Relaxed point defects in Dy5Si2BO13 (P21/m)

Each is one defect in a periodic cell, named by the atoms that it adds and removes. Nearby atoms may have rearranged, and its site needn't be the most stable one. Unless it was free, the lattice is the bulk crystal's, which may come from another functional.

O in place of one B atom (B5Dy30O79Si12, charge +1), loosely relaxed in r2SCAN:
126
Lattice="-9.1554 -6.7213 -0.0571 4.5052 -6.7213 -7.9761 4.6501 -6.7213 8.0333" pbc="T T T"
Dy 2.254 -8.363 -7.939
O -2.578 -10.516 -6.126
O -2.559 -13.061 -5.958
Dy 0.101 -10.032 -5.642
Dy -0.123 -13.495 -5.324
O 1.547 -8.294 -5.35
O 3.875 -7.062 -5.301
O 3.881 -9.662 -5.213
Si -2.631 -11.724 -5.026
O 1.502 -11.801 -4.8
Si 3.047 -8.345 -4.764
O 1.534 -4.956 -4.747
O -1.188 -11.692 -4.27
O -0.79 -8.437 -4.098
O -0.75 -15.218 -4.02
O -3.871 -11.689 -4.003
O -3.423 -15.128 -3.791
O -3.456 -8.467 -3.818
Si 1.494 -11.777 -3.174
Si -2.009 -8.426 -3.064
O 3.048 -8.354 -3.142
Si 1.517 -5.035 -3.131
Si -2.004 -15.163 -3.013
O 0.645 -13.097 -2.741
Dy -4.681 -6.798 -2.687
O 0.687 -6.361 -2.7
O 0.692 -10.482 -2.633
Dy -4.563 -13.438 -2.507
O 2.965 -11.774 -2.494
O 2.994 -5.058 -2.454
O 0.691 -3.779 -2.525
Dy 4.564 -13.412 -2.426
Dy -4.577 -10.112 -2.418
Dy 4.553 -10.071 -2.418
O -2.052 -7.137 -2.061
O -2.077 -16.427 -1.995
O -2.02 -13.857 -2.041
O -2.066 -9.702 -2.035
Dy -1.143 -5.047 -1.851
Dy 1.131 -15.114 -1.804
Dy -1.172 -11.777 -1.824
Dy 7.926 -11.784 -1.772
Dy 1.154 -8.405 -1.839
Dy 1.133 -1.703 -1.799
O -3.67 -11.812 -1.222
O -3.646 -5.111 -1.194
O 5.426 -11.774 -1.14
O 4.842 -15.098 -0.974
O -4.3 -8.36 -1.024
O 4.858 -8.369 -0.939
O -6.38 -7.172 -0.801
O 2.813 -16.327 -0.724
O 2.776 -13.899 -0.701
O -6.332 -9.605 -0.723
O 2.823 -9.618 -0.698
O 2.766 -7.193 -0.675
B -5.606 -8.361 -0.291
B 3.554 -15.1 -0.239
B 3.549 -8.385 -0.221
O -4.021 -5.874 -0.062
O -0.046 -18.58 -0.007
Dy -2.244 -15.146 0.047
O -0.022 -15.054 0.022
O 0.028 -11.779 -0.014
Dy 2.239 -11.741 -0.018
Dy -2.205 -8.538 -0.011
O -0.035 -8.469 -0.034
O 0.004 -5.115 -0.013
Dy 2.221 -5.049 -0.028
O -0.032 -1.715 0.023
B -3.534 -11.815 0.222
B 5.585 -11.763 0.305
O -2.778 -12.992 0.738
O -2.801 -10.574 0.678
O -2.906 -6.328 0.697
O 6.332 -12.96 0.805
O 6.319 -10.539 0.773
O -4.849 -11.801 0.915
O -4.94 -5.119 0.892
O -2.698 -3.558 0.908
O 4.276 -11.766 1.015
O 3.741 -15.096 1.204
O 3.725 -8.385 1.222
O -5.429 -8.328 1.159
Dy 1.241 -15.116 1.797
Dy -1.137 -11.753 1.81
Dy -7.957 -8.39 1.758
Dy 1.184 -8.368 1.773
Dy -1.186 -4.84 1.774
Dy 7.998 -11.736 1.894
O 2.06 -3.761 2.026
O 2.027 -13.023 2.092
O 2.03 -10.461 2.056
O 2.093 -6.323 2.071
Dy -4.583 -10.082 2.333
O -0.662 -16.334 2.471
O -2.97 -15.093 2.481
Dy 4.605 -13.423 2.537
Dy 4.597 -10.063 2.456
O -3.006 -8.401 2.459
O -0.75 -7.068 2.487
Dy 4.587 -6.721 2.517
O -0.69 -9.686 2.625
O -0.696 -13.734 2.873
Si -1.496 -15.13 3.148
Si 2.035 -11.727 3.08
Si -1.511 -8.362 3.096
Si 2.024 -5.029 3.058
O -3.017 -11.651 3.206
O -5.676 -11.714 3.742
O 3.501 -11.722 3.786
O 3.861 -8.443 3.967
O 0.817 -5.035 4.11
O 0.873 -11.72 4.197
O 1.161 -8.375 4.203
O -1.516 -8.356 4.728
O -1.515 -15.276 4.766
Si -3.014 -11.756 4.82
Si 2.605 -8.434 4.966
O -3.801 -13.105 5.257
O -1.508 -11.768 5.457
O -3.796 -10.531 5.535
Dy -0.017 -10.005 5.494
O 2.502 -9.731 5.957
O 2.59 -7.141 5.964
Dy -2.422 -11.745 7.842

O in place of one B atom (B5Dy30O79Si12, charge -1), loosely relaxed in r2SCAN:
126
Lattice="-9.1554 -6.7213 -0.0571 4.5052 -6.7213 -7.9761 4.6501 -6.7213 8.0333" pbc="T T T"
Dy 2.253 -8.38 -7.936
O -2.619 -13.061 -6.056
O -2.674 -10.521 -6.057
Dy 0.129 -10.052 -5.595
O 3.854 -7.137 -5.413
O 1.517 -8.285 -5.275
O 3.854 -9.742 -5.071
Si -2.598 -11.789 -5.037
Si 3.04 -8.375 -4.75
O 1.506 -5.085 -4.773
O 1.519 -11.853 -4.732
O -1.12 -11.777 -4.355
O -0.726 -15.067 -4.057
O -0.846 -8.368 -4.125
O -3.771 -11.794 -3.93
O -3.411 -15.046 -3.806
O -3.505 -8.385 -3.815
Si 1.5 -5.068 -3.153
Si -1.974 -15.071 -3.051
Si 1.505 -11.758 -3.125
Si -2.048 -8.373 -3.077
O 3.065 -8.262 -3.127
O 0.699 -10.416 -2.692
O 0.691 -3.748 -2.675
O 0.668 -6.336 -2.586
O 0.686 -13.003 -2.496
O 2.99 -11.745 -2.465
Dy -4.601 -10.1 -2.527
Dy 4.555 -10.057 -2.514
Dy -4.636 -6.753 -2.498
O 2.991 -5.066 -2.509
Dy -4.538 -13.419 -2.434
Dy 4.581 -13.413 -2.427
O -2.039 -16.368 -2.061
O -2.07 -9.672 -2.096
O -2.132 -7.084 -2.068
O -2.033 -13.809 -2.014
Dy 1.123 -15.111 -1.813
Dy -1.178 -11.725 -1.842
Dy 7.911 -11.747 -1.791
Dy 1.164 -8.392 -1.805
Dy -1.175 -5.037 -1.799
Dy 1.106 -1.707 -1.804
O -3.699 -11.718 -1.202
O 5.444 -11.72 -1.152
O -3.66 -4.772 -1.232
O 4.84 -15.132 -1
O -4.338 -8.428 -1.041
O 4.865 -8.419 -0.94
O -6.363 -9.673 -0.79
O 2.775 -16.343 -0.735
O 2.791 -13.917 -0.674
O 2.796 -9.616 -0.712
O -6.447 -7.27 -0.732
O 2.812 -7.191 -0.653
O -4.567 -5.516 -0.449
B 3.555 -15.144 -0.252
B -5.635 -8.456 -0.301
B 3.557 -8.425 -0.223
O -0.055 -18.47 -0.038
O -0.035 -15.16 0.02
Dy -2.245 -15.125 0.032
Dy 2.236 -11.766 -0.044
O 0.011 -11.713 -0.007
Dy -2.254 -8.421 0.025
O -0.025 -8.439 0.012
Dy 2.243 -5.056 -0.022
O 0.05 -5.034 -0.027
O -0.034 -1.733 0.023
B -3.544 -11.751 0.24
B 5.59 -11.736 0.289
O -2.814 -12.985 0.699
O -2.792 -10.562 0.749
O 6.317 -12.961 0.769
O 6.345 -10.536 0.791
O -4.853 -11.755 0.944
O -2.668 -6.534 0.899
O -4.965 -4.994 0.866
O 4.278 -11.734 0.996
O -2.67 -3.506 0.996
O -5.416 -8.46 1.14
O 3.763 -15.159 1.188
O 3.732 -8.447 1.222
Dy -1.291 -5.042 1.714
Dy 1.217 -15.149 1.8
Dy -1.139 -11.765 1.817
Dy -7.964 -8.414 1.757
Dy 1.194 -8.399 1.815
Dy 8.007 -11.78 1.87
O 2.065 -13.056 2.034
O 2.032 -10.494 2.049
O 2.099 -6.343 2.053
O 2.062 -3.773 2.056
Dy -4.417 -6.752 2.291
Dy 4.586 -6.739 2.441
O -2.968 -15.131 2.469
Dy 4.576 -13.448 2.468
Dy -4.547 -10.092 2.458
Dy 4.612 -10.091 2.508
O -0.671 -13.852 2.572
O -2.959 -8.506 2.571
O -0.686 -16.465 2.716
O -0.606 -7.124 2.682
O -0.656 -9.746 2.792
Si 2.018 -11.779 3.05
Si -1.492 -15.126 3.141
Si 2.04 -5.058 3.054
O -3.006 -11.846 3.203
Si -1.474 -8.388 3.18
O -5.653 -11.774 3.725
O 3.465 -11.768 3.794
O 3.894 -8.385 3.967
O 0.8 -11.806 4.094
O 1.217 -8.417 4.221
O 0.885 -5.059 4.154
O -1.523 -15.058 4.764
Si -3.03 -11.787 4.821
O -1.516 -8.319 4.806
Si 2.65 -8.399 4.984
O -3.816 -10.456 5.303
O -3.836 -13.047 5.435
Dy -0.037 -10.019 5.409
O -1.533 -11.779 5.453
O 2.644 -9.675 5.993
O 2.57 -7.099 5.962
Dy -2.384 -11.782 7.888

O in place of one B atom (B5Dy30O79Si12, charge -3), loosely relaxed in r2SCAN:
126
Lattice="-9.1554 -6.7213 -0.0571 4.5052 -6.7213 -7.9761 4.6501 -6.7213 8.0333" pbc="T T T"
Dy -2.377 -11.781 -8.005
Dy 2.306 -8.361 -7.912
O -0.575 -11.76 -6.882
O -2.705 -13.042 -5.955
O -2.717 -10.47 -5.921
Dy 0.054 -10.108 -5.714
O 1.517 -8.276 -5.353
O 3.832 -7.089 -5.323
O 3.855 -9.703 -5.115
Si -2.601 -11.769 -4.945
Si 3.008 -8.366 -4.754
O 1.476 -5.045 -4.829
O 1.488 -11.734 -4.728
O -1.159 -11.79 -4.204
O -0.82 -15.083 -4.062
O -0.823 -8.451 -4.134
O -3.783 -11.789 -3.847
O -3.465 -15.053 -3.743
O -3.453 -8.234 -3.736
Si 1.535 -5.026 -3.215
Si 1.489 -11.745 -3.121
O 3.007 -8.3 -3.13
Si -2.016 -15.087 -3.013
Si -1.985 -8.419 -3.034
O 0.706 -6.314 -2.698
O 0.715 -3.722 -2.726
Dy 4.559 -13.471 -2.516
O 0.711 -13.047 -2.548
O 2.988 -11.749 -2.489
O 0.696 -10.459 -2.529
Dy -4.571 -10.066 -2.517
Dy 4.539 -10.057 -2.467
O 3 -5.027 -2.539
Dy -4.587 -13.42 -2.438
Dy -4.693 -6.725 -2.395
O -2.15 -9.778 -2.138
O -2.07 -16.384 -2.03
O -2.041 -13.833 -1.969
O -1.729 -7.289 -1.902
Dy 1.142 -15.147 -1.834
Dy -1.19 -11.767 -1.829
Dy 1.131 -8.357 -1.81
Dy -1.065 -5.055 -1.811
Dy 1.109 -1.711 -1.752
Dy 7.891 -11.748 -1.742
O -3.782 -11.741 -1.158
O 5.405 -11.74 -1.161
O 4.865 -15.126 -0.952
O -4.281 -8.417 -0.981
O -4.02 -5.092 -0.979
O 4.877 -8.397 -0.926
O 2.814 -13.902 -0.753
O -6.332 -9.65 -0.786
O 2.774 -16.321 -0.662
O 2.822 -9.594 -0.727
O -6.366 -7.233 -0.732
O 2.832 -7.153 -0.691
B -5.593 -8.44 -0.269
B 3.555 -15.098 -0.241
B 3.564 -8.394 -0.231
Dy 2.244 -11.753 -0.093
O -0.009 -18.476 -0.031
O -0.022 -15.211 -0.011
O 0.017 -11.76 0.007
O 0.097 -8.353 0.049
O 0.115 -5.008 0.018
Dy 2.285 -5.036 -0.001
Dy -2.235 -15.107 0.071
Dy -2.13 -8.462 0.08
O 0.031 -1.614 0.1
B -3.583 -11.753 0.277
B 5.592 -11.75 0.274
O -2.854 -12.99 0.728
O 6.366 -12.942 0.734
O -2.833 -10.562 0.756
O 6.342 -10.526 0.755
O -2.634 -3.519 0.921
O -4.874 -11.752 1.013
O 4.289 -11.771 0.992
O -2.58 -6.597 0.962
O 3.726 -15.084 1.195
O -5.438 -8.447 1.169
O 3.72 -8.395 1.211
Dy -1.292 -5.018 1.721
Dy 1.186 -15.134 1.805
Dy -1.146 -11.76 1.836
Dy 8.03 -11.781 1.849
Dy -7.958 -8.393 1.845
Dy 1.219 -8.401 1.867
O 2.067 -13.055 1.952
O 2.104 -10.472 1.951
O 2.077 -6.329 2.099
O 2.074 -3.753 2.076
Dy -4.453 -6.686 2.277
O -0.737 -13.965 2.419
O -0.731 -9.531 2.369
O -3.013 -15.185 2.498
Dy 4.542 -13.453 2.511
Dy -4.55 -10.063 2.509
Dy 4.543 -10.102 2.471
Dy 4.598 -6.726 2.503
O -3.024 -8.453 2.732
O -0.696 -16.514 2.812
Si 1.883 -11.762 2.942
O -0.629 -7.005 3.005
Si 2.041 -5.03 3.081
Si -1.528 -15.166 3.152
O -2.983 -11.823 3.246
Si -1.491 -8.371 3.204
O 0.415 -11.74 3.588
O -5.657 -11.753 3.752
O 3.276 -11.77 3.813
O 3.811 -8.393 3.891
O 0.888 -5.003 4.177
O 1.215 -8.67 4.297
O -1.549 -15.028 4.766
O -1.472 -8.579 4.819
Si -3.075 -11.802 4.865
Si 2.657 -8.426 5.008
O -3.884 -10.475 5.316
O -3.896 -13.105 5.37
O -1.614 -11.79 5.558
Dy -0.028 -10.135 5.662
O 1.421 -11.798 5.773
O 2.469 -7.044 5.85
O 2.947 -9.532 6.152

O in place of one B atom (B5Dy30O79Si12, charge -5), loosely relaxed in r2SCAN:
126
Lattice="-9.1554 -6.7213 -0.0571 4.5052 -6.7213 -7.9761 4.6501 -6.7213 8.0333" pbc="T T T"
Dy 2.365 -8.349 -7.836
O -0.664 -11.59 -6.551
O -3.097 -10.614 -6.017
O -2.501 -13.151 -5.817
O 3.908 -7.18 -5.489
Dy 0.201 -10.074 -5.429
O 1.583 -8.236 -5.355
Si -2.633 -11.769 -4.954
O 3.814 -9.77 -4.977
O 1.594 -5.231 -4.785
O 1.523 -11.919 -4.667
Si 3.066 -8.349 -4.745
O -0.8 -15.03 -4.074
O -1.297 -11.527 -4.062
O -3.875 -11.891 -3.897
O -3.349 -8.457 -3.911
O -0.645 -8.311 -3.949
O -3.467 -15.052 -3.741
Si 1.566 -5.051 -3.186
Si 1.517 -11.797 -3.058
O 3.034 -8.171 -3.128
Si -2.009 -15.05 -3.028
Si -1.971 -8.358 -3.049
O 0.766 -3.656 -2.888
O 0.762 -10.415 -2.669
Dy -4.647 -10.033 -2.631
Dy 4.53 -10.056 -2.488
Dy -4.519 -6.534 -2.478
O 0.655 -13.013 -2.437
O 2.997 -11.791 -2.398
O 0.733 -6.224 -2.437
O 3.003 -5.043 -2.433
Dy -4.539 -13.41 -2.333
Dy 4.609 -13.44 -2.332
O -2.033 -16.347 -2.055
O -2.06 -13.793 -1.98
O -1.998 -9.611 -2.006
O -2.087 -7.072 -2.036
Dy 1.141 -15.146 -1.889
Dy -1.158 -4.964 -1.947
Dy -1.212 -11.691 -1.778
Dy -8.027 -8.359 -1.849
Dy 1.136 -8.358 -1.793
Dy -1.203 -18.418 -1.745
O 5.468 -11.661 -1.153
O -3.7 -11.64 -1.216
O -4.322 -8.398 -1.087
O -4.523 -5.027 -1.038
O -6.35 -9.651 -0.865
O 4.867 -8.462 -0.859
O 4.872 -15.13 -0.838
O 2.724 -16.272 -0.67
O 2.769 -9.619 -0.718
O -6.422 -7.255 -0.668
O 2.832 -13.887 -0.583
O 2.837 -7.187 -0.63
B -5.598 -8.448 -0.338
B 3.552 -15.145 -0.153
B 3.537 -8.454 -0.187
O 0.096 -18.572 -0.068
O 0.027 -15.31 -0.105
Dy 2.188 -5.051 -0.057
Dy -6.634 -5.033 -0.083
Dy -2.263 -8.42 0.044
O -0.001 -8.419 0.048
O 0.017 -4.949 -0.029
Dy -2.157 -15.096 0.093
Dy 2.268 -11.767 0.109
O 0.042 -11.733 0.053
O 0.075 -1.708 0.075
B -3.587 -11.701 0.234
B 5.704 -11.677 0.289
O -2.891 -12.971 0.652
O 6.383 -12.929 0.728
O 6.581 -10.542 0.718
O -2.836 -10.535 0.763
O -4.91 -11.719 0.918
O -2.737 -6.525 0.866
O 4.398 -11.613 1.001
O -2.631 -3.513 1
O -5.372 -8.517 1.111
O 3.693 -15.244 1.298
O 3.633 -8.499 1.259
Dy 1.278 -15.123 1.717
Dy -1.328 -5.068 1.681
Dy -0.965 -18.482 1.814
Dy -7.89 -8.392 1.79
Dy -1.165 -11.874 1.858
Dy 1.168 -8.476 1.903
O -0.876 -14.289 2.044
O 2.276 -13.081 2.034
O 2.035 -6.352 2.041
O 2.02 -3.78 2.066
O 2.051 -10.545 2.225
Dy -4.488 -6.693 2.24
Dy 4.592 -13.427 2.396
Dy 4.503 -6.746 2.409
O -3.125 -15.194 2.549
Dy -4.553 -10.096 2.503
Dy 4.511 -10.132 2.66
O -0.664 -9.754 2.728
O -2.971 -8.506 2.65
O -0.619 -7.155 2.688
O -3.098 -11.913 3.136
Si 1.985 -5.073 3.059
O -0.936 -16.66 3.166
Si -1.615 -15.197 3.158
Si -1.465 -8.427 3.217
O 0.318 -12.445 3.323
Si 1.891 -11.872 3.256
O 3.581 -11.924 3.733
O 3.442 -5.078 3.776
O 3.775 -8.316 3.938
O 0.822 -5.081 4.15
O 1.192 -8.441 4.375
O -1.531 -14.735 4.706
Si -3.106 -11.797 4.758
O -1.474 -8.341 4.844
O 1.615 -11.376 4.88
O -3.905 -10.427 5.138
Si 2.648 -8.324 5.074
O -1.622 -11.696 5.307
O -3.917 -13.047 5.377
Dy -0.014 -10.104 5.675
O 2.511 -6.986 5.988
O 2.958 -9.461 6.186

O in place of one B atom (B5Dy30O79Si12, charge +2, atomic moments summing to 0.8 μB), loosely relaxed in r2SCAN:
126
Lattice="-9.1554 -6.7213 -0.0571 4.5052 -6.7213 -7.9761 4.6501 -6.7213 8.0333" pbc="T T T"
O -2.532 -10.503 -6.085
O -2.59 -13.051 -6.004
Dy -0.042 -10.042 -5.508
O 1.527 -8.376 -5.439
O 3.834 -7.092 -5.361
O 3.849 -9.69 -5.294
Si -2.654 -11.749 -5.029
O 1.511 -11.787 -4.819
Si 3.024 -8.379 -4.811
O 1.538 -5.015 -4.753
O -1.216 -11.737 -4.257
O -0.785 -8.384 -4.055
O -0.787 -15.217 -4.05
O -3.903 -11.711 -4.022
O -3.457 -8.471 -3.824
O 5.696 -8.412 -3.751
Si 1.49 -11.777 -3.19
O 3.012 -8.377 -3.19
Si 1.527 -5.046 -3.135
Si -2.032 -15.161 -3.036
Si -2.03 -8.386 -3.043
O 0.641 -13.101 -2.769
O 0.662 -10.479 -2.692
Dy -4.688 -6.825 -2.666
O 0.695 -6.347 -2.635
O 0.7 -3.765 -2.582
Dy -4.586 -13.457 -2.5
O 2.949 -11.779 -2.486
O 2.999 -5.054 -2.452
Dy 4.551 -13.418 -2.398
Dy -4.579 -10.112 -2.426
Dy 4.533 -10.073 -2.424
O -2.044 -13.859 -2.06
O -2.135 -7.08 -2.057
O -2.093 -16.428 -2.019
O -2.05 -9.671 -2.026
Dy -8.005 -8.419 -1.871
Dy -1.122 -5.031 -1.864
Dy 1.142 -15.108 -1.799
Dy -1.185 -11.779 -1.821
Dy 7.954 -11.759 -1.778
Dy 1.147 -8.42 -1.832
O -3.665 -11.806 -1.237
O 5.42 -11.753 -1.156
O -4.298 -8.378 -1.015
O 4.854 -15.108 -0.949
O 4.849 -8.39 -0.945
O -3.4 -4.717 -0.895
O -6.354 -7.174 -0.803
O 2.816 -16.339 -0.717
O 2.786 -13.908 -0.68
O -6.343 -9.607 -0.724
O 2.805 -9.628 -0.705
O 2.774 -7.203 -0.687
B -5.601 -8.372 -0.285
B 3.556 -15.122 -0.223
B 3.542 -8.4 -0.226
O -3.934 -5.738 -0.077
O -0.036 -18.515 -0.002
Dy -2.246 -15.144 0.031
O -0.03 -15.054 0.011
O 0.03 -11.783 -0.028
Dy 2.237 -11.752 -0.006
Dy -2.219 -8.536 0.001
O -0.043 -8.479 -0.027
O -0.013 -5.069 0.014
Dy 2.219 -5.057 -0.039
O -0.026 -1.669 -0.007
Dy 6.94 -14.97 0.055
B -3.538 -11.813 0.21
B 5.585 -11.736 0.291
O -2.79 -13.001 0.719
O -2.802 -10.581 0.679
O -2.914 -6.335 0.733
O 6.336 -12.941 0.775
O 6.32 -10.528 0.773
O -4.856 -11.799 0.896
O -4.91 -5.151 0.876
O 4.28 -11.755 1.007
O -2.704 -3.535 0.958
O 3.728 -15.122 1.225
O 3.715 -8.407 1.219
O -5.428 -8.346 1.164
Dy -7.965 -8.402 1.737
Dy 1.223 -15.115 1.785
Dy -1.147 -11.776 1.796
Dy 1.191 -8.403 1.77
Dy 8.001 -11.733 1.899
Dy -1.071 -4.98 1.868
O 2.06 -6.328 2.034
O 2.064 -3.769 2.028
O 2.036 -13.038 2.104
O 2.021 -10.483 2.079
Dy -4.593 -10.105 2.351
O -0.658 -16.342 2.482
O -2.967 -15.095 2.48
Dy 4.607 -13.421 2.493
Dy 4.609 -10.071 2.472
O -3.004 -8.434 2.474
O -0.748 -7.137 2.465
Dy 4.591 -6.727 2.483
Dy -4.61 -6.789 2.641
O -0.684 -9.743 2.696
O -0.681 -13.737 2.858
Si 2.011 -5.049 3.044
Si -1.49 -15.126 3.14
Si 2.042 -11.749 3.102
Si -1.512 -8.409 3.116
O -3.014 -11.706 3.205
O 3.524 -11.741 3.777
O 3.452 -5.037 3.804
O 3.869 -8.413 3.964
O 0.742 -5.057 4.032
O 1.171 -8.354 4.204
O 0.92 -11.749 4.261
O -1.508 -8.339 4.743
O -1.502 -15.254 4.761
Si -2.993 -11.754 4.822
Si 2.615 -8.406 4.963
O -3.784 -13.069 5.342
O -1.481 -11.76 5.469
O -3.786 -10.496 5.468
Dy -0.003 -9.993 5.473
O 2.536 -9.698 5.964
O 2.586 -7.116 5.972
Dy -2.408 -11.766 7.849

O in place of one B atom (B5Dy30O79Si12, charge -2, atomic moments summing to 0.9 μB), loosely relaxed in r2SCAN:
126
Lattice="-9.1554 -6.7213 -0.0571 4.5052 -6.7213 -7.9761 4.6501 -6.7213 8.0333" pbc="T T T"
Dy 2.286 -8.367 -7.947
O -0.57 -11.68 -6.869
O -2.788 -10.527 -5.992
O -2.607 -13.087 -5.947
Dy 0.067 -10.103 -5.6
O 1.533 -8.275 -5.362
O 3.868 -7.096 -5.301
O 3.832 -9.73 -5.12
Si -2.612 -11.78 -4.972
Si 3.022 -8.37 -4.758
O 1.535 -5.141 -4.821
O 1.505 -11.856 -4.72
O -1.182 -11.719 -4.205
O -0.758 -15.065 -4.069
O -0.826 -8.361 -4.103
O -3.812 -11.8 -3.89
O -3.431 -15.112 -3.769
O -3.487 -8.442 -3.803
Si 1.553 -5.096 -3.207
Si 1.484 -11.786 -3.111
Si -2.034 -8.361 -3.056
O 3.012 -8.317 -3.131
Si -1.981 -15.085 -3.037
O 0.765 -3.75 -2.785
O 0.708 -10.444 -2.631
Dy -4.696 -6.811 -2.57
O 0.71 -6.349 -2.615
Dy -4.554 -13.453 -2.461
O 0.67 -13.027 -2.469
O 2.978 -11.786 -2.468
Dy -4.611 -10.119 -2.525
Dy 4.513 -10.087 -2.512
O 3.01 -5.087 -2.506
Dy 4.573 -13.461 -2.448
O -2.131 -7.043 -2.092
O -1.995 -16.359 -2.021
O -2.065 -13.812 -2.019
O -2.014 -9.635 -2.04
Dy -1.049 -5.002 -1.854
Dy 1.083 -15.138 -1.794
Dy -1.195 -11.728 -1.81
Dy 7.906 -11.743 -1.752
Dy 1.145 -8.411 -1.777
Dy 1.042 -1.747 -1.754
O -3.164 -4.354 -1.318
O -3.705 -11.727 -1.201
O 5.412 -11.713 -1.166
O -4.269 -5.142 -1.142
O 4.827 -15.154 -0.972
O -4.327 -8.459 -1.047
O 4.857 -8.447 -0.958
O -6.389 -9.664 -0.785
O -6.373 -7.239 -0.77
O 2.736 -16.339 -0.719
O 2.781 -13.923 -0.679
O 2.787 -9.635 -0.722
O 2.823 -7.2 -0.673
B -5.626 -8.452 -0.312
B 3.534 -15.143 -0.238
B 3.553 -8.441 -0.237
O 0.02 -18.474 -0.057
Dy -6.862 -5.072 -0.071
Dy -2.269 -15.133 0.034
O -0.063 -15.122 0.046
Dy 2.226 -11.787 -0.047
O 0.011 -11.728 0.034
Dy -2.256 -8.407 0.029
Dy 2.262 -5.064 -0.021
O 0.083 -4.989 -0.019
O -0.01 -8.397 0.069
O 0.005 -1.581 0.132
B -3.543 -11.751 0.242
B 5.596 -11.742 0.27
O -2.818 -12.99 0.697
O 6.361 -12.955 0.709
O -2.783 -10.569 0.742
O 6.352 -10.543 0.771
O -4.855 -11.742 0.942
O -2.66 -6.504 0.858
O 4.29 -11.758 0.996
O -2.664 -3.509 0.984
O -5.426 -8.464 1.128
O 3.712 -15.161 1.206
O 3.729 -8.463 1.196
Dy -1.296 -5.073 1.708
Dy -1.09 -18.51 1.776
Dy 1.188 -15.165 1.821
Dy -1.148 -11.779 1.85
Dy -7.948 -8.411 1.831
Dy 1.195 -8.433 1.879
O 2.025 -10.519 2.026
O 2.062 -3.781 2.045
O 2.062 -13.075 2.056
O 2.088 -6.355 2.064
Dy -4.475 -6.678 2.216
Dy 4.572 -6.738 2.434
O -2.99 -15.133 2.452
Dy 4.569 -13.466 2.462
Dy -4.555 -10.074 2.47
Dy 4.613 -10.099 2.495
O -2.961 -8.48 2.536
O -0.723 -16.475 2.694
O -0.692 -13.858 2.673
O -0.682 -9.743 2.76
O -0.587 -7.125 2.784
Si 1.99 -11.783 3.053
Si 2.023 -5.056 3.054
Si -1.534 -15.157 3.158
O -3.05 -11.85 3.186
Si -1.498 -8.401 3.194
O -5.68 -11.758 3.729
O 3.443 -11.744 3.794
O 3.79 -8.358 3.819
O 0.74 -11.813 4.061
O 0.842 -5.055 4.125
O 1.23 -8.653 4.341
O -1.583 -15.14 4.778
Si -3.119 -11.841 4.808
O -1.563 -8.371 4.818
Si 2.694 -8.377 4.991
O -3.942 -13.128 5.345
O -3.868 -10.481 5.273
O -1.64 -11.858 5.439
Dy -0.169 -10.111 5.492
O 2.45 -7.018 5.858
O 3.185 -9.424 6.124
